Li2AgVO4 (P-6m2)

This crystal was modelled from Na2CuNbO4 (P-6m2; itself a randomly generated crystal) by replacing Na by Li, then replacing Cu by Ag, then replacing Nb by V.

Structure relaxed by PBEsol in the program VASP. Relaxed separately: the machine-learned potential PET-MAD-S 1.6.

Computing times, on virtual CPUs of a shared server
Method | k-points | One run
PBEsol (VASP) | 12×12×4 | 2.6 min on 1 CPU
r2SCAN (VASP) | 12×12×4 | 7.7 min on 1 CPU
PET-MAD-S 1.6 | n/a | under 1 s on 1 CPU
One run is the wall time to compute the 8-atom cell from scratch, at fixed geometry with those k-points, plus any analysis of its bands, orbitals and charges, which differs between methods.

A machine-learned potential finds that this structure, once disturbed, distorts and gains at least 139 meV per atom. The density of states is a broadened average over interpolated bands, and can be 20% or more from the value at the Fermi level itself.

data_Li2AgVO4
_symmetry_space_group_name_H-M 'P-6m2'
_symmetry_Int_Tables_number 187
_cell_length_a 3.428
_cell_length_b 3.428
_cell_length_c 9.407
_cell_angle_alpha 90
_cell_angle_beta 90
_cell_angle_gamma 120
loop_
_atom_site_label
_atom_site_fract_x
_atom_site_fract_y
_atom_site_fract_z
O1 0.3333 0.6667 0.5
O2 0.6667 0.3333 0.1875
O3 0 0 0
Li1 0 0 0.2264
Ag1 0.6667 0.3333 0.5
V1 0.6667 0.3333 0

At 0 K, PET-MAD-S 1.6 finds it unstable against strain.

Property | Method and value
Formation energy (eV/atom) | PBEsol gives −1.566
Volume per atom (Å³) | PBEsol gives 11.96, PET-MAD-S 1.6 gives 12.21
Density of states at E_F (states/eV per atom) | PBEsol gives 0.20

It has no band gap in PBEsol, and the states at the Fermi level are mainly V d, Ag d and O p.